Relaxed structures: amorphous Hf42Ba30Ti20Al8 oxide

A learned potential made each cell by melting and quenching, and DFT then relaxed it at 0 K.

A cell of the glass, with its volume free (Al4Ba11Hf16O63Ti7), relaxed in r2SCAN+rVV10:
101
Lattice="11.4104 0 0 0 11.4104 0 0 0 11.4104" pbc="T T T"
Ti 2.347 6.766 0.024
Ti 4.886 5.716 0.059
O 1.818 8.491 0.104
Hf 10.36 6.45 0.587
O 6.057 6.978 0.694
O 8.679 0.4 0.836
Hf 9.731 9.998 1.006
O 4.176 0.261 1.053
Ba 1.498 0.617 1.132
O 5.52 4.484 1.227
O 0.978 6.03 1.159
O 9.444 3.047 1.344
Hf 7.798 4.539 1.318
O 3.644 6.732 1.414
O 10.558 8.192 1.503
O 0.931 3.247 1.555
O 6.943 2.496 1.943
Ti 8.458 1.609 2.199
O 9.627 5.405 2.216
O 5.589 9.205 2.167
Ti 4.349 10.594 2.425
O 10.914 10.907 2.59
Ba 3.007 4.54 2.726
Hf 10.811 3.764 2.8
Hf 5.613 7.074 2.774
O 8.629 9.465 2.761
O 7.013 5.645 2.971
Ba 1.228 8.002 3.023
O 2.718 10.259 3.175
O 8.085 0.401 3.589
O 9.101 2.872 3.678
Hf 6.971 9.967 3.745
O 5.344 11.259 3.792
O 0.192 5.217 4.053
O 4.122 6.628 4.093
Hf 9.912 10.398 4.221
O 6.648 8.029 4.264
Ba 6.129 2.335 4.397
O 0.08 2.593 4.376
O 3.156 1.278 4.532
Ba 8.98 6.604 4.462
O 10.671 8.696 4.943
Al 9.821 2.209 5.139
O 2.723 4.042 5.217
Hf 2.992 10.71 5.262
O 8.151 9.987 5.431
O 4.042 9.074 5.515
O 10.069 0.463 5.627
O 1.726 7.422 5.579
Al 3.48 7.374 5.571
Hf 0.671 4.169 5.729
O 8.079 2.07 5.917
Ti 3.049 2.384 5.938
O 1.251 10.23 6.008
O 10.118 3.602 6.275
O 6.25 0.137 6.606
Hf 0.411 8.437 6.684
O 4.663 2.727 6.804
Hf 8.285 0.141 6.881
O 1.551 2.612 6.898
Ba 6.296 8.474 6.913
O 3.398 0.292 7.059
O 4.007 6.893 7.204
O 0.826 5.233 7.398
Hf 8.482 3.254 7.52
O 7.197 4.748 7.587
O 10.292 7.248 7.566
Ti 5.469 1.308 7.743
Ba 0.437 0.68 7.871
O 9.365 1.4 8.122
O 8.088 10.034 8.191
O 10.932 9.648 8.343
Ba 3.362 4.634 8.4
O 1.719 8.193 8.388
O 6.881 2.098 8.452
Al 3.442 7.847 8.585
O 4.376 9.332 8.645
Al 3.564 10.884 8.659
O 9.457 4.562 8.812
Hf 11.1 5.797 8.902
O 7.626 7.339 8.985
Hf 9.202 8.601 9.037
O 4.746 0.606 9.295
Hf 7.535 5.354 9.52
O 2.074 10.793 9.546
O 5.564 5.072 9.879
O 1.502 5.746 9.953
Hf 0.807 9.317 9.974
O 3.806 7.047 10.124
O 10.762 7.514 10.144
O 1.213 2.621 10.258
Ba 9.865 2.178 10.509
O 7.637 3.706 10.837
Ba 6.085 9.158 10.818
O 10.894 4.739 10.855
O 8.685 9.222 10.876
Ba 5.514 2.304 11.122
O 11.193 10.628 11.132
Ti 1.249 4.099 11.212
O 3.131 4.558 11.4
O 8.47 6.014 11.375

A cell of the glass, with its volume free (Al2Ba12Hf16O63Ti8), relaxed in r2SCAN+rVV10:
101
Lattice="11.5157 0 0 0 11.5157 0 0 0 11.5157" pbc="T T T"
Ti 8.147 7.153 0.172
O 7.424 2.264 0.312
O 0.495 4.166 0.281
Ba 0.713 6.838 0.372
O 2.241 9.071 0.536
O 1.574 0.161 0.558
O 4.38 0.953 0.682
O 6.687 8.674 0.749
Hf 3.536 10.691 0.971
O 3.068 5.46 1.071
Hf 5.699 2.686 1.231
O 9.304 4.157 1.727
O 6.646 4.411 1.729
Hf 6.599 10.604 1.674
O 10.828 1.639 1.762
Ba 5.201 6.847 1.81
Hf 11.182 3.642 2.037
O 8.22 6.913 2.039
O 4.784 9.811 2.247
Hf 0.867 0.58 2.53
O 6.074 1.025 2.609
O 1.566 2.77 2.676
O 4.249 3.163 2.741
O 0.654 5.449 2.656
Hf 2.714 4.648 2.775
O 8.049 10.448 2.873
O 2.879 0.007 2.964
Hf 8.052 5.086 3.036
O 11.455 10.452 2.964
Ba 8.926 1.264 3.542
Hf 4.273 1.323 3.625
O 3.609 6.11 3.872
O 8.091 3.529 4.235
O 10.94 3.493 4.202
O 11.315 7.965 4.163
O 6.626 6.108 4.285
Ba 8.224 8.312 4.293
O 9.582 5.773 4.378
O 0.586 1.005 4.487
Al 11.288 9.672 4.492
Hf 0.088 6.079 4.566
Ti 1.155 2.68 4.779
O 1.765 4.601 4.775
Ba 3.338 9.129 4.786
O 3.051 2.251 5.107
O 5.23 0.946 5.32
O 5.847 9.467 5.513
O 9.819 9.987 5.553
Hf 9.456 3.99 5.699
Hf 3.191 5.632 5.855
O 0.862 9.972 5.917
Ti 6.371 5.81 6.023
O 1.768 7.093 5.996
O 8.907 2.147 6.272
O 4.88 4.446 6.279
O 0.668 2.664 6.55
O 11.169 5.424 6.49
O 4.647 6.931 6.52
Ba 7.523 11.504 6.472
Hf 4.669 2.443 6.581
O 7.759 4.777 6.634
O 7.165 7.302 6.862
Ti 10.915 9.75 7.087
Hf 5.661 8.641 7.248
O 6.426 2.331 7.443
Ba 1.722 0.482 7.506
O 2.128 4.974 7.57
O 3.731 9.508 7.6
Ti 0.355 3.936 7.764
O 11.029 8.065 7.828
O 9.951 3.779 7.858
Hf 1.048 6.771 7.915
Ti 8.197 2.81 8.063
O 3.717 1.964 8.192
O 10.836 11.04 8.212
O 6.6 10.077 8.392
Ba 9.044 6.382 8.474
O 8.277 1.264 8.854
O 0.634 2.953 9.288
O 0.067 5.513 9.27
O 2.308 7.536 9.264
O 5.13 8 9.346
Ti 3.405 9.05 9.309
O 7.477 4.058 9.382
Ba 5.046 5.285 9.412
O 1.958 10.292 9.505
Ba 5.757 1.141 9.737
O 8.184 8.249 10.138
Al 11.131 4.073 10.294
Hf 6.512 9.307 10.299
O 9.715 3.185 10.65
O 4.453 10.093 10.702
Ba 9.578 0.543 10.834
Ba 2.518 2.613 11.073
O 4.907 3.388 11.077
Ti 1.057 10.105 11.108
O 9.432 5.925 11.157
O 6.844 6.004 11.215
O 11.007 9.444 11.197
Hf 8.1 4.135 11.337
O 7.143 11.018 11.288

A cell of the glass, with its volume free (Al4Ba11Hf16O63Ti7), relaxed in r2SCAN+rVV10:
101
Lattice="11.5716 0 0 0 11.5716 0 0 0 11.5716" pbc="T T T"
Ba 1.934 10.251 0.035
O 4.559 9.975 0.11
O 0.16 0.867 0.152
O 8.221 10.091 0.495
O 7.987 4.881 0.703
Ti 6.445 10.696 0.693
Ti 11.128 2.545 0.798
O 1.875 7.121 0.798
O 3.418 4.791 0.912
O 6.457 0.805 1.122
O 1.409 2.961 1.206
Ba 5.515 6.267 1.223
O 11.009 4.564 1.366
Hf 1.402 5.277 1.674
O 9.586 2.442 1.803
Hf 9.103 4.514 2.22
O 6.145 9.67 2.192
Ba 4.273 2.049 2.251
O 1.707 10.914 2.377
Ba 8.554 8.7 2.696
O 9.452 6.292 3.049
O 2.363 4.309 3.329
O 0.713 6.253 3.27
Ba 2.084 8.516 3.368
O 3.904 6.69 3.506
O 7.756 3.859 3.578
Ti 0.988 0.155 3.731
O 5.418 0.498 3.842
O 6.565 6.752 3.829
Al 5.739 10.386 3.752
O 10.988 8.566 3.929
O 10.722 11.456 3.905
Al 10.817 6.804 4.002
O 2.269 1.533 4.05
O 4.807 3.99 4.117
Ba 8.527 1.341 4.212
O 4.532 9.257 4.421
Ti 3.539 5.27 4.518
O 7.287 10.145 4.58
O 11.151 2.809 4.75
Hf 1.447 3.181 4.744
Ti 5.299 7.578 4.821
Hf 6.59 4.748 4.896
O 1.263 10.555 5.064
Hf 10.778 9.965 5.394
O 10.687 6.2 5.671
O 4.842 5.973 5.794
O 9.245 8.448 5.815
Ba 4.531 1.498 5.891
O 2.096 4.866 5.897
O 1.969 7.717 5.933
O 6.53 3.195 6.201
O 6.11 8.246 6.346
O 9.292 11.108 6.318
O 9.257 2.933 6.36
O 7.661 5.61 6.362
Hf 7.678 9.518 6.441
O 1.454 2.387 6.623
Ti 10.998 2.748 6.751
Hf 0.836 6.435 6.778
Hf 9.221 6.75 7.125
O 0.03 9.547 7.15
Ba 2.603 9.802 7.139
O 3.915 3.356 7.433
O 0.008 4.26 7.591
O 7.174 11.073 7.634
Hf 7.888 3.592 7.66
Al 8.983 0.337 7.924
O 10.672 1.309 7.949
Hf 2.103 3.928 7.999
O 10.964 7.191 8.142
O 8.171 8.226 8.218
Ba 5.775 6.439 8.259
O 1.956 5.979 8.4
O 4.888 0.955 8.463
O 8.87 5.193 8.473
O 8.168 1.798 8.587
O 4.794 9.647 8.676
Al 5.83 11.118 8.73
Hf 11.235 9.187 9.051
Hf 4.789 2.838 9.167
O 6.442 3.863 9.184
O 9.524 10.666 9.152
O 0.764 10.936 9.443
O 1.664 2.468 9.498
O 3.487 4.438 9.632
Hf 0.104 1.234 9.731
O 1.374 8.334 9.779
Hf 8.317 9.312 10.177
O 6.593 10.69 10.24
Hf 2.269 6.66 10.397
O 4.167 7.326 10.391
Ti 5.114 8.924 10.355
Ba 10.246 5.657 10.488
O 10.023 8.384 10.526
O 10.499 2.797 10.662
O 6.703 8.054 10.693
O 1.205 5.02 10.978
O 4.265 2.297 11.061
Ba 7.837 2.331 11.148
Hf 2.621 3.462 11.218

A cell of the glass, with its volume free (Al2Ba11Hf16O62Ti8), relaxed in r2SCAN+rVV10:
99
Lattice="11.3543 0 0 0 11.3543 0 0 0 11.3543" pbc="T T T"
Ti 1.582 2.552 0.092
Hf 2.807 7.418 0.097
O 3.258 2.026 0.259
Hf 5.466 9.64 0.324
Hf 5.768 6.11 0.386
O 7.57 6.984 0.637
Al 9.058 9.832 0.651
O 7.348 10.281 0.691
O 10.032 11.345 0.779
Ba 6.115 1.91 0.86
O 4.739 7.709 1.115
O 11.339 5.685 1.183
O 6.124 4.516 1.403
O 8.994 2.207 1.537
O 1 2.638 1.793
Ba 8.843 4.866 1.839
O 1.863 7.78 1.794
O 9.831 8.914 1.869
O 4.779 10.428 2.12
Ba 2.371 0.222 2.448
Ti 9.654 0.818 2.473
Hf 0.52 6.628 2.884
Ba 4.153 4.202 3.08
O 6.966 8.816 3.128
O 8.429 11.136 3.232
O 9.94 6.741 3.43
O 5.951 1.371 3.451
Hf 8.889 8.425 3.499
Hf 6.332 10.668 3.492
O 1.505 5.006 3.554
Ba 3.787 8.135 3.604
O 10.999 1.186 3.66
Hf 0.705 3.096 3.804
O 2.623 2.18 3.993
O 10.233 3.984 4.07
O 7.634 5.212 4.517
O 4.979 6.171 4.603
O 1.212 7.621 4.586
O 2.219 10.229 4.835
O 10.027 9.291 4.946
O 5.044 9.8 4.995
O 8.134 2.59 5.09
Ti 8.949 4.234 5.305
Hf 6.259 1.91 5.368
O 4.836 3.337 5.351
O 7.776 7.782 5.385
O 7.019 11.136 5.452
Ti 6.417 6.239 5.606
Hf 0.53 9.272 5.665
O 1.138 3.208 5.778
Ba 9.483 0.438 5.929
Hf 3.114 2.445 5.976
O 4.621 0.956 6.091
O 9.627 5.862 6.334
Ti 6.522 9.418 6.321
Hf 3.518 10.609 6.31
Ba 1.408 5.83 6.447
Ti 9.2 7.893 6.678
O 5.701 7.767 6.873
O 6.407 5.09 6.995
O 0.201 10.696 6.971
O 11.059 8.022 7.094
O 2.509 0.846 7.185
O 9.43 3.483 7.212
O 8.242 9.481 7.197
O 2.92 9.106 7.524
O 6.982 1.805 7.551
O 5.369 10.152 7.639
O 2.968 3.651 7.703
Ba 0.514 2.366 8.118
Ti 9.504 5.283 8.127
O 8.469 7.038 8.13
O 11.26 5.064 8.447
Ti 8.29 2.539 8.51
O 3.63 6.513 8.491
Hf 4.56 8.324 8.526
Al 6.395 4.863 8.699
O 9.668 1.256 8.862
Ba 4.424 1.388 8.94
O 8.024 4.32 9.052
Ba 0.536 9.556 9.199
Ba 7.482 10.883 9.246
Hf 3.413 4.763 9.331
O 5.166 3.841 9.437
O 6.304 6.215 9.79
O 6.253 8.695 9.9
O 9.59 6.123 10.119
Hf 8.064 7.49 10.124
O 7.884 2 10.337
O 1.722 4.06 10.269
O 1.268 7.028 10.258
O 3.599 8.917 10.383
O 9.215 9.146 10.373
O 0.61 1.224 10.61
Hf 0.045 5.418 10.58
O 5.228 11.284 10.689
O 10.538 3.535 10.853
Hf 9.85 1.739 10.953
O 3.739 5.635 11.257

A cell of the glass, with its volume free (Al4Ba11Hf15O61Ti7), relaxed in r2SCAN+rVV10:
98
Lattice="11.2992 0 0 0 11.2992 0 0 0 11.2992" pbc="T T T"
O 8.06 1.437 0.049
O 2.14 6.196 0.032
Ti 8.098 3.465 0.107
O 9.483 4.574 0.33
Al 0.773 7.319 0.448
O 8.796 9.226 0.383
O 4.433 3.709 0.543
Hf 3.485 7.807 0.526
Ba 10.431 0.197 0.677
Al 2.634 1.072 0.726
Ba 6.314 10.366 0.71
O 4.419 1.197 0.884
O 2.103 10.724 0.908
O 1.524 2.193 1.345
Hf 5.671 5.282 1.343
O 6.967 3.579 1.73
O 1.74 8.146 1.803
Ba 2.245 4.611 1.923
O 0.02 6.366 1.866
O 4.315 9.035 2.028
O 4.081 6.456 2.088
Hf 5.367 2.329 2.248
O 9.362 2.175 2.309
Ba 8.872 7.858 2.468
O 6.599 0.801 2.616
O 6.654 6.574 2.607
Hf 1.941 9.836 2.874
O 9.081 10.635 2.945
Ti 8.399 1.063 3.249
O 4.995 4.235 3.186
O 0.498 11.14 3.297
Hf 5.101 7.744 3.35
Ba 0.378 2.387 3.627
Ti 0.383 6.879 3.567
O 4.12 1.909 3.74
O 6.614 9.041 3.991
O 1.939 6.155 4.131
O 0.432 8.736 4.058
Ba 7.987 4.565 4.191
O 10.31 6.045 4.324
O 3.137 9.973 4.397
O 7.469 2.074 4.647
O 9.908 1.081 4.713
Hf 10.32 10.325 4.658
Ba 5.303 0.028 5.028
Hf 4.22 3.541 4.99
O 2.167 3.637 5.05
O 9.239 8.598 5.042
O 4.492 7.347 5.165
Ti 7.482 8.946 5.599
Al 2.044 5.306 5.668
O 5.966 4.326 5.904
O 8.305 10.765 5.868
O 7.241 7.081 6.072
Hf 8.604 1.499 6.204
Ba 2.25 8.601 6.332
O 3.649 5.155 6.44
O 4.485 2.19 6.465
O 9.454 3.435 6.462
O 11.248 10.541 6.515
Hf 5.44 6.28 6.603
O 1.113 6.232 6.78
O 6.131 9.548 6.826
Ba 9.863 6.642 6.897
Ba 2.227 1.282 7.446
O 7.06 1.803 7.516
Hf 5.653 3.209 7.793
O 9.646 1.156 8.028
O 3.388 10.153 8.217
Ti 10.471 10.563 8.238
Hf 10.206 3.264 8.297
O 6.182 5.108 8.274
O 5.026 7.396 8.279
O 0.795 2.929 8.354
O 10.07 8.782 8.426
Hf 5.346 9.512 8.662
O 3.875 3.25 8.91
O 10.601 5.1 9.027
Ba 2.025 5.171 8.962
O 0.616 10.869 9.282
Hf 7.793 1.063 9.389
O 6.174 11.152 9.427
O 8.618 3.094 9.568
O 8.48 6.693 9.593
O 8.965 10.64 9.565
Hf 6.453 6.52 9.669
O 6.95 8.584 9.718
O 6.073 2.454 9.82
Ti 8.878 8.661 10.002
Hf 2.452 10.243 10.062
O 2.934 1.059 10.228
Al 9.8 5.82 10.397
Ti 4.409 2.438 10.451
O 1.729 8.505 10.615
O 4.248 9.308 10.563
O 10.514 7.347 10.901
O 6.937 4.987 10.999
O 5.118 6.717 11.153

A cell of the glass, with its volume free (Al2Ba12Hf16O63Ti8), relaxed in r2SCAN+rVV10:
101
Lattice="11.4969 0 0 0 11.4969 0 0 0 11.4969" pbc="T T T"
Ti 8.94 7.348 0.096
Ba 9.925 10.732 0.711
Ba 2.299 2.464 0.937
Ba 0.852 6.718 1.015
O 6.537 3.035 1.138
Ba 5.53 9.276 1.139
Ba 5.78 5.605 1.214
O 7.521 7.516 1.248
O 1.059 11.172 1.273
O 10.006 8.136 1.417
Ti 5.866 1.359 1.57
Ti 8.42 2.972 1.593
O 7.912 1.068 1.755
O 4.03 7.296 2.228
O 4.256 1.929 2.374
O 7.963 9.733 2.537
O 2.206 4.647 2.607
O 9.98 2.688 2.689
O 8.14 4.487 2.716
O 5.903 11.4 2.842
Hf 8.515 7.783 3.054
Ti 7.736 11.331 3.264
O 1.014 2.053 3.434
Hf 3.252 6.191 3.544
O 9.971 6.351 3.535
O 9.731 11.482 3.526
O 4.836 4.748 3.634
O 6.967 6.679 3.592
O 1.508 7.312 3.557
Ba 1.549 10.071 3.644
Al 1.558 3.658 3.932
O 6.609 2.707 3.998
Hf 9.8 4.265 4.003
Ti 10.917 1.362 4.119
Hf 4.65 2.693 4.158
Hf 6.786 4.902 4.427
O 0.277 4.744 4.52
O 11.016 8.947 4.839
Hf 11.435 6.987 4.871
O 8.391 8.551 4.999
O 2.829 3.344 5.113
O 7.76 11.167 5.131
O 11.461 0.019 5.33
O 10.285 2.57 5.268
O 8.453 4.437 5.415
O 3.762 6.647 5.465
O 4.551 1.231 5.609
Hf 9.641 10.32 5.592
O 2.81 9.393 5.827
O 5.387 3.795 6.102
Ba 5.477 9.987 6.066
O 6.594 6.244 6.168
Ba 7.547 2.022 6.37
O 10.136 6.579 6.367
O 1.244 6.744 6.437
Hf 8.336 7.311 6.662
Ti 2.67 7.835 6.713
Hf 4.814 5.613 6.87
Hf 3.84 2.492 7.012
Ba 0.48 3.969 7.036
O 9.566 0.3 7.265
O 9.347 9.185 7.359
Ba 1.193 10.853 7.593
O 2.099 1.786 7.657
O 3.278 4.41 7.7
O 4.158 7.336 7.885
O 6.978 8.352 7.99
O 6.668 11.292 8.01
O 1.94 8.515 8.302
O 8.424 6.084 8.41
O 4.868 1.797 8.566
O 8.819 2.887 8.721
Ti 9.708 1.257 8.8
O 5.47 5.277 8.844
Ba 11.161 7.496 8.77
O 4.015 10.121 8.766
Hf 8.013 10.006 8.908
O 11.014 4.943 8.963
O 11.431 1.514 9.205
Al 1.623 1.927 9.342
Hf 6.649 6.83 9.347
Hf 5.248 11.424 9.477
Hf 3.289 4.89 9.729
Hf 3.48 8.298 9.683
Hf 9.327 4.739 9.788
O 8.96 0.059 9.929
O 1.881 3.507 9.98
Ba 6.43 3.11 10.126
O 8.789 8.533 10.219
O 2.362 0.668 10.309
O 2.419 6.589 10.279
O 0.35 9.937 10.314
O 6.528 10.112 10.295
O 5.193 7.559 10.523
O 7.641 5.823 10.778
O 10.227 6.107 11.124
O 4.241 4.136 11.199
Ti 1.702 10.642 11.188
O 5.338 0.785 11.434
O 3.017 9.347 11.377
O 9.016 3.394 11.457
